Relaxed crystal structures

K3BiO3 (P213), relaxed in r2SCAN+rVV10:
{"group": "P2_13", "cell": {"a": 8.274}, "sites": [["K", "4a", 0.0426, 0.0426, 0.0426], ["K", "4a", 0.5476, 0.5476, 0.5476], ["K", "4a", 0.7808, 0.7808, 0.7808], ["Bi", "4a", 0.2757, 0.2757, 0.2757], ["O", "12b", 0.0321, 0.2545, 0.3237]]}
